Relaxed structures from a DFT study of a vacancy of O in Cu2O (Pn-3m)

They can include metastable forms and reference structures, such as a clean host or a free molecule. Learned potentials proposed many of the starting structures, and made any amorphous part.

A periodic cell (Cu80O39), relaxed in HSE06:
119
Lattice="-8.5633 4.2816 8.5633 8.5633 -8.5633 4.2816 8.5633 4.2816 8.5633" pbc="T T T"
Cu 1.065 -1.067 1.079
O 2.142 -2.139 2.153
Cu 3.199 -1.08 3.247
Cu 1.095 1 3.278
O 4.291 0.011 4.275
O 4.157 -4.162 4.408
O 0.128 -0.125 4.402
Cu 7.475 -7.479 5.342
Cu 7.487 -3.215 5.344
Cu 5.283 -5.285 5.376
Cu 5.316 -1.083 5.367
Cu -0.995 0.997 5.373
Cu 3.2 1.039 5.366
Cu 3.022 -3.023 5.539
Cu 1.254 -1.262 5.538
O 6.392 -6.394 6.393
O 6.413 -2.141 6.422
O -2.101 2.104 6.394
O 2.141 2.131 6.425
O 6.391 2.113 6.451
Cu 1.253 -3.02 7.306
Cu 3.021 -1.26 7.308
Cu 7.478 -5.35 7.483
Cu 5.316 -3.199 7.477
Cu 9.627 -3.213 7.495
Cu -1.035 -1.084 7.479
Cu 7.487 -1.066 7.499
Cu 1.082 1.038 7.484
Cu 5.283 1.004 7.468
Cu -3.191 1.061 7.481
Cu -5.366 3.221 7.481
Cu -1.06 3.199 7.481
Cu 3.22 3.203 7.497
Cu 7.475 3.198 7.502
O 4.156 -0.118 8.436
O 4.291 -4.293 8.57
O 8.551 -4.285 8.567
O -0.01 0.009 8.573
O 8.568 0.005 8.57
O -4.283 4.282 8.563
O -0.002 4.282 8.562
O 4.295 4.282 8.563
O 8.553 4.282 8.563
Cu 5.376 -5.375 9.625
Cu 9.627 -5.362 9.634
Cu 3.199 -3.202 9.596
Cu 7.471 -3.2 9.625
Cu 1.086 -1.083 9.596
Cu 5.275 -1.092 9.558
Cu 9.649 -1.06 9.649
Cu 3.187 1.005 9.562
Cu 7.501 1.084 9.646
Cu -3.225 3.2 9.645
Cu 1.08 3.201 9.625
Cu 5.372 3.221 9.648
Cu 11.787 -3.199 9.652
Cu -1.096 1.061 9.657
O 2.142 -2.143 10.691
O 6.378 -2.113 10.667
O 10.734 -2.112 10.736
O -2.184 2.113 10.739
O 2.17 2.113 10.671
O 6.456 2.172 10.735
Cu 7.467 -1.062 11.749
Cu 1.065 -3.215 11.765
Cu 5.338 -3.201 11.761
Cu 9.644 -3.2 11.782
Cu 13.935 -3.222 11.759
Cu -1.063 -1.084 11.761
Cu 3.218 -1.071 11.766
Cu 11.752 -1.004 11.845
Cu -3.287 1.093 11.849
Cu 1.085 1.06 11.758
Cu 5.367 1.082 11.776
Cu 9.649 1.082 11.811
Cu -1.093 3.2 11.782
Cu 3.224 3.2 11.755
Cu 7.566 3.187 11.844
Cu -3.188 5.375 11.782
Cu 1.063 5.361 11.774
Cu 5.346 5.363 11.763
O 0.005 -0.005 12.837
O 4.294 -0.002 12.841
O 8.553 -0.01 12.833
O -0.013 4.285 12.84
O 4.276 4.288 12.84
Cu 3.197 -3.221 13.926
Cu 7.502 -3.199 13.925
Cu 11.783 -3.203 13.911
Cu 1.057 -1.089 13.926
Cu 5.371 -1.061 13.926
Cu 9.645 -1.039 13.923
Cu 3.215 1.069 13.913
Cu 7.528 1.083 13.927
Cu 1.064 3.213 13.912
Cu 5.357 3.217 13.911
Cu -1.086 5.35 13.924
Cu 3.196 5.367 13.905
O 2.109 -2.172 15.013
O 6.461 -2.105 15.013
O 10.704 -2.131 14.982
O 2.139 2.141 14.985
O 6.431 2.14 14.985
O 2.109 6.454 14.957
Cu 7.567 -0.998 16.034
Cu 11.764 -1.039 16.042
Cu 1.057 5.371 16.045
Cu 3.195 -1.086 16.065
Cu 5.357 1.064 16.059
Cu 3.215 3.213 16.057
O 8.69 0.124 17.006
O 4.276 -0.006 17.13
O 4.294 4.283 17.129
Cu 9.658 -1 18.13
Cu 7.565 1.094 18.127
Cu 5.345 -1.082 18.207
Cu 5.367 3.2 18.194
Cu 3.218 5.353 18.204
O 6.455 2.11 19.236

A periodic cell (Cu80O39), relaxed in DD-r2SCAN (12.1% exact exchange):
119
Lattice="-8.4975 4.2487 8.4975 8.4975 -8.4975 4.2487 8.4975 4.2487 8.4975" pbc="T T T"
Cu 1.056 -1.059 1.074
O 2.123 -2.124 2.14
Cu 3.177 -1.068 3.219
Cu 1.093 0.985 3.26
O 4.264 0.018 4.234
O 4.102 -4.117 4.393
O 0.148 -0.138 4.383
Cu 7.414 -7.418 5.294
Cu 5.228 -5.235 5.341
Cu 7.425 -3.188 5.301
Cu 5.275 -1.07 5.323
Cu -0.973 0.977 5.34
Cu 3.18 1.036 5.32
Cu 2.983 -2.99 5.509
Cu 1.255 -1.266 5.506
O 6.336 -6.341 6.335
O -2.078 2.076 6.345
O 6.36 -2.124 6.374
O 2.125 2.112 6.376
O 6.336 2.092 6.412
Cu 1.253 -2.983 7.24
Cu 2.984 -1.261 7.238
Cu 7.417 -5.309 7.419
Cu 5.275 -3.179 7.424
Cu 9.552 -3.192 7.437
Cu -1.03 -1.071 7.426
Cu 7.425 -1.06 7.446
Cu -3.165 1.048 7.428
Cu 1.068 1.036 7.431
Cu 5.228 0.986 7.406
Cu -5.33 3.195 7.427
Cu -1.051 3.17 7.425
Cu 3.195 3.177 7.44
Cu 7.414 3.169 7.453
O 4.101 -0.131 8.354
O 4.264 -4.267 8.513
O 8.483 -4.257 8.5
O -0.019 0.019 8.515
O 8.498 0 8.512
O -4.252 4.249 8.498
O -0.004 4.249 8.498
O 4.262 4.248 8.498
O 8.488 4.249 8.498
Cu 3.177 -3.181 9.527
Cu 7.408 -3.179 9.547
Cu 1.072 -1.068 9.525
Cu 5.217 -1.092 9.47
Cu 3.154 0.991 9.479
Cu 5.341 -5.344 9.555
Cu 9.551 -5.325 9.559
Cu 11.703 -3.178 9.578
Cu 9.576 -1.057 9.579
Cu -1.099 1.056 9.595
Cu 7.444 1.078 9.578
Cu -3.204 3.176 9.576
Cu 1.074 3.178 9.553
Cu 5.334 3.205 9.579
O 2.123 -2.125 10.607
O 6.318 -2.096 10.573
O 2.162 2.099 10.588
O 10.66 -2.099 10.656
O -2.179 2.097 10.67
O 6.411 2.165 10.658
Cu 7.398 -1.057 11.649
Cu 1.056 -3.19 11.673
Cu 5.293 -3.176 11.668
Cu 9.572 -3.178 11.691
Cu 13.831 -3.205 11.665
Cu -1.054 -1.078 11.666
Cu 3.192 -1.06 11.672
Cu 1.079 1.057 11.665
Cu 5.327 1.081 11.687
Cu 9.57 1.068 11.719
Cu -1.089 3.179 11.697
Cu 3.206 3.178 11.666
Cu -3.156 5.344 11.689
Cu 1.054 5.324 11.686
Cu 5.303 5.327 11.671
Cu 11.652 -0.991 11.765
Cu -3.279 1.092 11.774
Cu 7.521 3.158 11.765
O 0.001 0 12.733
O 4.261 0.001 12.738
O 8.478 -0.019 12.729
O -0.015 4.256 12.745
O 4.245 4.261 12.747
Cu 3.167 -3.196 13.818
Cu 7.446 -3.17 13.82
Cu 11.692 -3.177 13.804
Cu 1.04 -1.079 13.816
Cu 5.333 -1.048 13.817
Cu 9.566 -1.036 13.813
Cu 3.19 1.062 13.804
Cu 7.468 1.07 13.818
Cu 1.055 3.191 13.807
Cu 5.319 3.195 13.806
Cu -1.08 5.309 13.825
Cu 3.167 5.328 13.805
O 2.083 6.405 14.846
O 2.083 -2.156 14.896
O 6.421 -2.076 14.899
O 10.622 -2.113 14.868
O 2.121 2.124 14.871
O 6.384 2.124 14.871
Cu 3.167 -1.08 15.937
Cu 7.524 -0.976 15.905
Cu 11.677 -1.036 15.924
Cu 5.319 1.053 15.935
Cu 3.19 3.186 15.938
Cu 1.04 5.327 15.926
O 8.645 0.138 16.862
O 4.245 -0.012 16.995
O 4.261 4.248 17.004
Cu 9.591 -0.985 17.985
Cu 7.521 1.09 17.978
Cu 5.303 -1.078 18.071
Cu 5.327 3.168 18.055
Cu 3.192 5.309 18.07
O 6.411 2.084 19.084

A periodic cell (Cu80O39), relaxed in r2SCAN:
119
Lattice="-8.4939 4.2469 8.4939 8.4939 -8.4939 4.2469 8.4939 4.2469 8.4939" pbc="T T T"
Cu 1.056 -1.058 1.076
O 2.121 -2.126 2.142
Cu 3.176 -1.067 3.217
Cu 1.097 0.984 3.257
O 4.267 0.023 4.224
O 4.086 -4.109 4.396
O 0.163 -0.14 4.387
Cu 7.409 -7.411 5.282
Cu 5.217 -5.227 5.337
Cu 7.415 -3.185 5.295
Cu 5.268 -1.069 5.32
Cu -0.964 0.972 5.34
Cu 3.182 1.035 5.314
Cu 2.974 -2.982 5.512
Cu 1.256 -1.273 5.511
O 6.33 -6.335 6.322
O -2.072 2.068 6.344
O 6.352 -2.123 6.371
O 2.125 2.109 6.372
O 6.33 2.088 6.419
Cu 1.255 -2.976 7.23
Cu 2.974 -1.267 7.23
Cu 7.411 -5.307 7.409
Cu 5.267 -3.178 7.421
Cu 9.547 -3.194 7.432
Cu -1.024 -1.07 7.423
Cu 7.415 -1.062 7.447
Cu -3.163 1.044 7.428
Cu 1.067 1.036 7.43
Cu 5.217 0.98 7.404
Cu -5.331 3.192 7.429
Cu -1.05 3.167 7.422
Cu 3.194 3.173 7.437
Cu 7.409 3.164 7.459
O 4.085 -0.138 8.344
O 4.266 -4.27 8.517
O 8.478 -4.26 8.494
O -0.024 0.027 8.516
O 8.489 -0.007 8.517
O -4.248 4.247 8.494
O -0.004 4.247 8.494
O 4.258 4.247 8.494
O 8.487 4.247 8.494
Cu 3.176 -3.18 9.523
Cu 7.404 -3.181 9.54
Cu 1.071 -1.064 9.517
Cu 5.206 -1.095 9.458
Cu 3.149 0.99 9.473
Cu 5.344 -5.347 9.555
Cu 9.547 -5.329 9.551
Cu 11.706 -3.183 9.571
Cu 9.573 -1.065 9.577
Cu -1.104 1.058 9.598
Cu 7.441 1.082 9.581
Cu -3.202 3.175 9.575
Cu 1.077 3.181 9.551
Cu 5.334 3.212 9.58
O 2.122 -2.121 10.6
O 6.31 -2.096 10.56
O 10.662 -2.105 10.65
O 2.168 2.105 10.586
O -2.183 2.096 10.675
O 6.414 2.175 10.658
Cu 7.389 -1.058 11.637
Cu 1.056 -3.189 11.665
Cu 5.291 -3.175 11.66
Cu 9.571 -3.181 11.684
Cu 13.828 -3.212 11.656
Cu -1.053 -1.081 11.655
Cu 3.192 -1.056 11.662
Cu 1.079 1.065 11.659
Cu 5.328 1.089 11.683
Cu 9.565 1.064 11.718
Cu -1.089 3.181 11.695
Cu 3.212 3.183 11.665
Cu -3.149 5.346 11.68
Cu 1.053 5.329 11.685
Cu 5.3 5.331 11.663
Cu 11.644 -0.99 11.762
Cu -3.287 1.095 11.777
Cu 7.528 3.159 11.766
O -0.005 0.007 12.719
O 4.26 0.005 12.728
O 8.469 -0.027 12.719
O -0.016 4.26 12.742
O 4.248 4.267 12.748
Cu 3.163 -3.192 13.806
Cu 7.444 -3.167 13.814
Cu 11.687 -3.173 13.798
Cu 1.033 -1.073 13.803
Cu 5.332 -1.044 13.807
Cu 9.561 -1.037 13.806
Cu 3.189 1.064 13.795
Cu 7.47 1.069 13.812
Cu 1.053 3.193 13.804
Cu 5.321 3.197 13.803
Cu -1.082 5.307 13.826
Cu 3.166 5.327 13.808
O 2.076 6.399 14.849
O 2.076 -2.152 14.88
O 6.422 -2.067 14.891
O 10.618 -2.109 14.864
O 2.12 2.123 14.865
O 6.385 2.123 14.865
Cu 3.165 -1.081 15.922
Cu 7.53 -0.971 15.896
Cu 11.675 -1.036 15.921
Cu 5.322 1.05 15.927
Cu 3.188 3.183 15.934
Cu 1.033 5.32 15.927
O 8.657 0.141 16.85
O 4.248 -0.02 16.981
O 4.259 4.242 17.001
Cu 9.591 -0.984 17.979
Cu 7.528 1.088 17.964
Cu 5.328 3.158 18.047
Cu 5.3 -1.084 18.066
Cu 3.191 5.303 18.067
O 6.413 2.072 19.072
